Relaxed structures: Fm-3m LiCl(100) on Pm-3m Sr3BiN(110)

6 cells of LiCl(100) on 2 of Sr3BiN(110), with [011] along [1-10]; the film is strained by +2.5% and −3.4% in the plane and +0.4% along its normal. The learned potential PET-MAD placed the film on the substrate, for up to three pairs of terminations. DFT then relaxed up to 6 Å on each side of the interface, with the rest of the substrate held and the rest of the film rigid, and the same atoms of each slab alone.

The interface (12 Bi, 48 Cl, 48 Li, 12 N and 36 Sr atoms), relaxed in r2SCAN+rVV10:
156
Lattice="0 7.3668 0 -10.4183 0 0 0 0 56" pbc="T T F"
Sr -7.814 2.093 7.034
Sr -2.604 2.093 7.034
N -7.817 0.215 8.426
N -2.608 0.215 8.426
Sr -10.416 7.148 8.357
Sr -5.206 7.148 8.357
Bi -5.208 3.574 8.565
Bi 0.001 3.574 8.565
Sr -7.811 5.397 10.093
Sr -2.602 5.397 10.093
Sr -7.813 1.712 10.442
Sr -2.604 1.712 10.442
Bi -5.209 0 12.12
Bi 0 0 12.12
N -7.814 3.683 12.12
Sr -5.209 3.683 12.12
N -2.605 3.683 12.12
Sr 0 3.683 12.12
Sr -7.814 1.842 13.962
Sr -2.605 1.842 13.962
Sr -7.814 5.525 13.962
Sr -2.605 5.525 13.962
N -7.814 0 15.803
Sr -5.209 0 15.803
N -2.605 0 15.803
Sr 0 0 15.803
Bi -5.209 3.683 15.803
Bi 0 3.683 15.803
Sr -7.814 1.842 17.645
Sr -2.605 1.842 17.645
Sr -7.814 5.525 17.645
Sr -2.605 5.525 17.645
Bi -5.209 0 19.487
Bi 0 0 19.487
N -7.814 3.683 19.487
Sr -5.209 3.683 19.487
N -2.605 3.683 19.487
Sr 0 3.683 19.487
Sr -7.814 1.842 21.328
Sr -2.605 1.842 21.328
Sr -7.814 5.525 21.328
Sr -2.605 5.525 21.328
Sr -10.398 0.019 23.143
N -2.595 0.003 23.171
Bi -10.382 3.623 23.161
Bi -5.196 3.627 23.198
N -7.779 7.327 23.179
Sr -5.188 7.347 23.182
Sr -2.501 5.386 24.837
Sr -7.827 5.4 24.931
Sr -7.786 1.713 25.067
Sr -2.573 1.677 25.175
Bi -10.318 7.292 26.665
N -2.545 3.889 26.801
Sr -5.073 3.574 26.858
Bi -5.233 7.258 26.863
Sr -0.042 3.397 26.964
N -7.772 3.655 26.987
Li -7.614 2.148 28.211
Sr -2.405 5.723 28.306
Sr -7.939 5.586 28.418
Li -5.061 0.176 29.784
Cl -10.307 4.743 30.035
Cl -6.428 1.988 30.452
Cl -2.917 1.058 30.887
Cl -6.4 5.753 30.88
Cl -9.848 1.101 31.011
Li -1.153 2.91 31.021
Cl -3.007 4.771 31.051
Li -4.426 2.936 31.211
Li -1.002 6.735 31.213
Li -7.744 0.238 31.399
Li -6.34 5.061 33.375
Li -2.876 1.155 33.537
Li -9.766 1.367 33.502
Cl -1.119 3.077 33.543
Li -2.933 4.995 33.539
Cl -4.612 3.093 33.595
Cl -8.04 3.173 33.619
Cl -1.09 6.688 33.595
Cl -4.612 6.839 33.707
Cl -8.068 6.892 33.657
Li -6.283 1.348 33.844
Li -9.757 4.866 33.77
Cl -9.796 1.284 36.187
Cl -6.324 1.284 36.187
Cl -2.851 1.284 36.187
Li -8.06 3.126 36.187
Li -4.587 3.126 36.187
Li -1.115 3.126 36.187
Cl -9.796 4.968 36.187
Cl -6.324 4.968 36.187
Cl -2.851 4.968 36.187
Li -8.06 6.81 36.187
Li -4.587 6.81 36.187
Li -1.115 6.81 36.187
Li -9.796 1.284 38.739
Li -6.324 1.284 38.739
Li -2.851 1.284 38.739
Cl -8.06 3.126 38.739
Cl -4.587 3.126 38.739
Cl -1.115 3.126 38.739
Li -9.796 4.968 38.739
Li -6.324 4.968 38.739
Li -2.851 4.968 38.739
Cl -8.06 6.81 38.739
Cl -4.587 6.81 38.739
Cl -1.115 6.81 38.739
Cl -9.796 1.284 41.291
Cl -6.324 1.284 41.291
Cl -2.851 1.284 41.291
Li -8.06 3.126 41.291
Li -4.587 3.126 41.291
Li -1.115 3.126 41.291
Cl -9.796 4.968 41.291
Cl -6.324 4.968 41.291
Cl -2.851 4.968 41.291
Li -8.06 6.81 41.291
Li -4.587 6.81 41.291
Li -1.115 6.81 41.291
Li -9.796 1.284 43.842
Li -6.324 1.284 43.842
Li -2.851 1.284 43.842
Cl -8.06 3.126 43.842
Cl -4.587 3.126 43.842
Cl -1.115 3.126 43.842
Li -9.796 4.968 43.842
Li -6.324 4.968 43.842
Li -2.851 4.968 43.842
Cl -8.06 6.81 43.842
Cl -4.587 6.81 43.842
Cl -1.115 6.81 43.842
Cl -9.796 1.281 46.366
Cl -6.324 1.281 46.366
Cl -2.851 1.281 46.366
Li -8.052 3.132 46.433
Li -4.579 3.132 46.433
Li -1.106 3.132 46.433
Cl -9.796 4.965 46.366
Cl -6.324 4.965 46.366
Cl -2.851 4.965 46.366
Li -8.052 6.815 46.433
Li -4.579 6.815 46.433
Li -1.106 6.815 46.433
Li -9.794 1.287 48.8
Li -6.321 1.287 48.8
Li -2.849 1.287 48.8
Li -9.794 4.971 48.8
Li -6.321 4.971 48.8
Li -2.849 4.971 48.8
Cl -8.058 3.123 48.977
Cl -4.585 3.123 48.977
Cl -1.112 3.123 48.977
Cl -8.058 6.807 48.977
Cl -4.585 6.807 48.977
Cl -1.112 6.807 48.977

The strained slab of Fm-3m LiCl(100) alone (48 Cl and 48 Li atoms), relaxed in r2SCAN+rVV10:
96
Lattice="0 7.3668 0 -10.4183 0 0 0 0 32" pbc="T T F"
Cl -9.691 1.216 7.038
Cl -6.216 1.201 7.037
Cl -2.745 1.196 7.038
Cl -9.695 4.898 7.037
Cl -6.221 4.888 7.047
Cl -2.749 4.879 7.04
Li -4.485 3.046 7.221
Li -7.965 3.069 7.225
Li -1.012 3.055 7.223
Li -4.488 6.73 7.226
Li -1.018 6.732 7.228
Li -7.96 6.753 7.224
Li -9.696 1.219 9.571
Li -6.222 1.211 9.567
Li -2.749 1.206 9.573
Cl -7.955 3.048 9.647
Cl -4.484 3.044 9.649
Cl -1.01 3.048 9.649
Li -9.691 4.899 9.572
Li -6.22 4.892 9.559
Li -2.748 4.888 9.575
Cl -7.957 6.732 9.647
Cl -4.486 6.729 9.649
Cl -1.011 6.732 9.648
Cl -9.694 1.208 12.174
Cl -6.222 1.208 12.174
Cl -2.749 1.208 12.174
Li -7.958 3.05 12.174
Li -4.485 3.05 12.174
Li -1.012 3.05 12.174
Cl -9.694 4.891 12.174
Cl -6.222 4.891 12.174
Cl -2.749 4.891 12.174
Li -7.958 6.733 12.174
Li -4.485 6.733 12.174
Li -1.012 6.733 12.174
Li -9.694 1.208 14.725
Li -6.222 1.208 14.725
Li -2.749 1.208 14.725
Cl -7.958 3.05 14.725
Cl -4.485 3.05 14.725
Cl -1.012 3.05 14.725
Li -9.694 4.891 14.725
Li -6.222 4.891 14.725
Li -2.749 4.891 14.725
Cl -7.958 6.733 14.725
Cl -4.485 6.733 14.725
Cl -1.012 6.733 14.725
Cl -9.694 1.208 17.277
Cl -6.222 1.208 17.277
Cl -2.749 1.208 17.277
Li -7.958 3.05 17.277
Li -4.485 3.05 17.277
Li -1.012 3.05 17.277
Cl -9.694 4.891 17.277
Cl -6.222 4.891 17.277
Cl -2.749 4.891 17.277
Li -7.958 6.733 17.277
Li -4.485 6.733 17.277
Li -1.012 6.733 17.277
Li -9.694 1.208 19.829
Li -6.222 1.208 19.829
Li -2.749 1.208 19.829
Cl -7.958 3.05 19.829
Cl -4.485 3.05 19.829
Cl -1.012 3.05 19.829
Li -9.694 4.891 19.829
Li -6.222 4.891 19.829
Li -2.749 4.891 19.829
Cl -7.958 6.733 19.829
Cl -4.485 6.733 19.829
Cl -1.012 6.733 19.829
Cl -9.694 1.205 22.352
Cl -6.221 1.205 22.352
Cl -2.749 1.205 22.352
Li -7.949 3.055 22.419
Li -4.477 3.055 22.419
Li -1.004 3.055 22.419
Cl -9.694 4.888 22.352
Cl -6.221 4.888 22.352
Cl -2.749 4.888 22.352
Li -7.949 6.738 22.419
Li -4.477 6.738 22.419
Li -1.004 6.738 22.419
Li -9.692 1.211 24.787
Li -6.219 1.211 24.787
Li -2.746 1.211 24.787
Li -9.692 4.894 24.787
Li -6.219 4.894 24.787
Li -2.746 4.894 24.787
Cl -7.955 3.047 24.963
Cl -4.483 3.047 24.963
Cl -1.01 3.047 24.963
Cl -7.955 6.73 24.963
Cl -4.483 6.73 24.963
Cl -1.01 6.73 24.963
